Relaxed structures from a DFT study of a free-standing 2.4 nm thick (110) film of CoAl (Pm-3m); 12 atomic layers

They can include metastable forms, forms that only their symmetry keeps from distorting, and reference structures, such as a clean host or a free molecule. Many lattices were held, and may come from another functional.

A film (12 Al and 12 Co atoms), relaxed in PBEsol:
24
Lattice="2.8232 0 0 0 3.9926 0 0 0 37" pbc="T T F"
Al 1.412 0 7.412
Co 0 1.996 7.611
Co 0 0 9.534
Al 1.412 1.996 9.513
Al 1.412 0 11.503
Co 0 1.996 11.527
Co 0 0 13.515
Al 1.412 1.996 13.506
Al 1.412 0 15.505
Co 0 1.996 15.507
Co 0 0 17.502
Al 1.412 1.996 17.502
Al 1.412 0 19.498
Co 0 1.996 19.498
Co 0 0 21.493
Al 1.412 1.996 21.495
Al 1.412 0 23.494
Co 0 1.996 23.485
Co 0 0 25.473
Al 1.412 1.996 25.497
Al 1.412 0 27.487
Co 0 1.996 27.466
Co 0 0 29.389
Al 1.412 1.996 29.588
